Relaxed structures: Fm-3m LiF(100) on Immm RbO(001)

6 cells of LiF(100) on 2 of RbO(001), with [001] along [100]; the film is strained by +4.4% and +0.0% in the plane and −1.1% along its normal. The learned potential PET-MAD placed the film on the substrate, for up to three pairs of terminations. DFT then relaxed up to 6 Å on each side of the interface, with the rest of the substrate held and the rest of the film rigid, and the same atoms of each slab alone.

The interface (54 F, 54 Li, 24 O and 24 Rb atoms), relaxed in r2SCAN+rVV10:
156
Lattice="4.14 0 0 0 11.9021 0 0 0 53.76" pbc="T T F"
Rb 4.13 5.941 7.35
Rb 4.13 11.892 7.35
O 2.062 0.753 8.927
O 2.061 5.193 8.931
O 2.062 6.704 8.927
O 2.061 11.144 8.931
Rb 2.069 2.973 10.55
Rb 2.069 8.924 10.55
Rb 4.135 0 10.659
Rb 4.135 5.951 10.659
O 4.136 2.219 12.354
O 4.139 3.724 12.352
O 4.136 8.17 12.354
O 4.139 9.675 12.352
Rb 0 0 14.127
Rb 2.07 2.975 14.063
Rb 0 5.951 14.127
Rb 2.07 8.927 14.063
O 2.07 0.758 15.851
O 2.07 5.193 15.851
O 2.07 6.709 15.851
O 2.07 11.145 15.851
Rb 0 0 17.575
Rb 2.07 2.975 17.639
Rb 0 5.951 17.575
Rb 2.07 8.927 17.639
O 0 2.218 19.363
O 0 3.733 19.363
O 0 8.169 19.363
O 0 9.684 19.363
Rb 2.07 2.975 21.087
Rb 2.07 8.927 21.087
Rb 0 0 21.151
Rb 0 5.951 21.151
O 2.07 0.747 22.874
O 2.071 5.199 22.873
O 2.07 6.697 22.877
O 2.069 11.15 22.87
Rb 2.092 2.973 24.51
Rb 2.053 8.922 24.508
Rb 0.001 5.944 24.683
Rb 0 11.896 24.677
O 0.021 2.214 26.287
O 0.031 3.716 26.304
O 4.124 8.171 26.295
O 4.115 9.674 26.291
Rb 2.096 2.946 27.791
Rb 2.049 8.927 27.788
F 0.988 2.083 30.648
F 3.049 4.046 30.647
F 3.051 8.034 30.648
F 0.989 9.998 30.647
Li 0.989 0.089 30.667
F 3.055 0.092 30.664
Li 3.086 2.056 30.736
Li 0.959 4.078 30.719
F 0.984 6.043 30.665
Li 3.052 6.04 30.667
Li 0.955 8.007 30.73
Li 3.083 10.029 30.725
F 0.987 0.09 32.631
Li 3.057 0.09 32.628
Li 0.993 2.071 32.626
F 3.058 2.075 32.645
F 0.982 4.057 32.641
Li 3.048 4.063 32.625
Li 0.984 6.041 32.626
F 3.053 6.041 32.632
F 0.982 8.027 32.644
Li 3.048 8.021 32.626
Li 0.993 10.013 32.625
F 3.058 10.008 32.642
Li 0.986 0.09 34.599
F 3.056 0.09 34.599
F 0.987 2.073 34.599
Li 3.058 2.075 34.602
Li 0.984 4.058 34.601
F 3.054 4.059 34.599
F 0.985 6.041 34.599
Li 3.055 6.041 34.599
Li 0.984 8.025 34.602
F 3.054 8.024 34.599
F 0.987 10.01 34.599
Li 3.058 10.008 34.602
F 0.986 0.09 36.565
Li 3.056 0.09 36.565
Li 0.986 2.074 36.565
F 3.056 2.074 36.565
F 0.986 4.058 36.565
Li 3.056 4.058 36.565
Li 0.986 6.041 36.565
F 3.056 6.041 36.565
F 0.986 8.025 36.565
Li 3.056 8.025 36.565
Li 0.986 10.008 36.565
F 3.056 10.008 36.565
Li 0.986 0.09 38.526
F 3.056 0.09 38.526
F 0.986 2.074 38.526
Li 3.056 2.074 38.526
Li 0.986 4.058 38.526
F 3.056 4.058 38.526
F 0.986 6.041 38.526
Li 3.056 6.041 38.526
Li 0.986 8.025 38.526
F 3.056 8.025 38.526
F 0.986 10.008 38.526
Li 3.056 10.008 38.526
F 0.986 0.09 40.487
Li 3.056 0.09 40.487
Li 0.986 2.074 40.487
F 3.056 2.074 40.487
F 0.986 4.058 40.487
Li 3.056 4.058 40.487
Li 0.986 6.041 40.487
F 3.056 6.041 40.487
F 0.986 8.025 40.487
Li 3.056 8.025 40.487
Li 0.986 10.008 40.487
F 3.056 10.008 40.487
Li 0.986 0.09 42.448
F 3.056 0.09 42.448
F 0.986 2.074 42.448
Li 3.056 2.074 42.448
Li 0.986 4.058 42.448
F 3.056 4.058 42.448
F 0.986 6.041 42.448
Li 3.056 6.041 42.448
Li 0.986 8.025 42.448
F 3.056 8.025 42.448
F 0.986 10.008 42.448
Li 3.056 10.008 42.448
F 0.984 0.09 44.412
Li 3.069 0.095 44.422
Li 0.999 2.079 44.422
F 3.054 2.073 44.412
F 0.984 4.057 44.412
Li 3.069 4.062 44.422
Li 0.999 6.046 44.422
F 3.054 6.041 44.412
F 0.984 8.024 44.412
Li 3.069 8.03 44.422
Li 0.999 10.014 44.422
F 3.054 10.008 44.412
Li 0.989 0.09 46.338
Li 3.059 2.074 46.338
Li 0.989 4.057 46.338
Li 3.059 6.041 46.338
Li 0.989 8.024 46.338
Li 3.059 10.008 46.338
F 3.058 0.09 46.417
F 0.988 2.074 46.417
F 3.058 4.058 46.417
F 0.988 6.041 46.417
F 3.058 8.025 46.417
F 0.988 10.009 46.417

The strained slab of Fm-3m LiF(100) alone (54 F and 54 Li atoms), relaxed in r2SCAN+rVV10:
108
Lattice="4.14 0 0 0 11.9021 0 0 0 28.8" pbc="T T F"
F 3.052 0.094 6.525
F 0.982 2.077 6.524
F 3.052 4.061 6.523
F 0.982 6.045 6.523
F 3.051 8.028 6.524
F 0.982 10.012 6.525
Li 0.983 0.092 6.584
Li 3.055 2.075 6.584
Li 0.984 4.059 6.583
Li 3.053 6.042 6.583
Li 0.988 8.026 6.584
Li 3.054 10.01 6.584
F 0.983 0.094 8.514
Li 3.05 0.093 8.501
Li 0.982 2.076 8.5
F 3.052 2.078 8.513
F 0.984 4.061 8.512
Li 3.049 4.06 8.5
Li 0.98 6.045 8.501
F 3.054 6.045 8.512
F 0.982 8.028 8.513
Li 3.055 8.026 8.5
Li 0.983 10.011 8.502
F 3.052 10.012 8.514
Li 0.979 0.094 10.477
F 3.053 0.094 10.476
F 0.982 2.078 10.475
Li 3.052 2.076 10.476
Li 0.978 4.061 10.475
F 3.053 4.062 10.475
F 0.985 6.045 10.475
Li 3.044 6.043 10.478
Li 0.979 8.027 10.476
F 3.053 8.028 10.476
F 0.983 10.012 10.475
Li 3.05 10.012 10.476
F 0.982 0.094 12.441
Li 3.052 0.094 12.441
Li 0.982 2.078 12.441
F 3.052 2.078 12.441
F 0.982 4.061 12.441
Li 3.052 4.061 12.441
Li 0.982 6.045 12.441
F 3.052 6.045 12.441
F 0.982 8.029 12.441
Li 3.052 8.029 12.441
Li 0.982 10.012 12.441
F 3.052 10.012 12.441
Li 0.982 0.094 14.402
F 3.052 0.094 14.402
F 0.982 2.078 14.402
Li 3.052 2.078 14.402
Li 0.982 4.061 14.402
F 3.052 4.061 14.402
F 0.982 6.045 14.402
Li 3.052 6.045 14.402
Li 0.982 8.029 14.402
F 3.052 8.029 14.402
F 0.982 10.012 14.402
Li 3.052 10.012 14.402
F 0.982 0.094 16.363
Li 3.052 0.094 16.363
Li 0.982 2.078 16.363
F 3.052 2.078 16.363
F 0.982 4.061 16.363
Li 3.052 4.061 16.363
Li 0.982 6.045 16.363
F 3.052 6.045 16.363
F 0.982 8.029 16.363
Li 3.052 8.029 16.363
Li 0.982 10.012 16.363
F 3.052 10.012 16.363
Li 0.982 0.094 18.324
F 3.052 0.094 18.324
F 0.982 2.078 18.324
Li 3.052 2.078 18.324
Li 0.982 4.061 18.324
F 3.052 4.061 18.324
F 0.982 6.045 18.324
Li 3.052 6.045 18.324
Li 0.982 8.029 18.324
F 3.052 8.029 18.324
F 0.982 10.012 18.324
Li 3.052 10.012 18.324
F 0.98 0.094 20.288
Li 3.064 0.099 20.298
Li 0.994 2.083 20.298
F 3.05 2.077 20.288
F 0.98 4.061 20.288
Li 3.064 4.066 20.298
F 3.05 6.045 20.288
Li 0.994 6.05 20.298
F 0.98 8.028 20.288
Li 3.064 8.034 20.298
Li 0.994 10.018 20.298
F 3.05 10.012 20.288
Li 0.985 0.094 22.214
Li 3.055 2.078 22.214
Li 0.985 4.061 22.214
Li 3.055 6.045 22.214
Li 0.985 8.028 22.214
Li 3.055 10.012 22.214
F 3.054 0.094 22.294
F 0.983 2.078 22.294
F 3.054 4.061 22.294
F 0.983 6.045 22.294
F 3.054 8.029 22.294
F 0.983 10.013 22.294
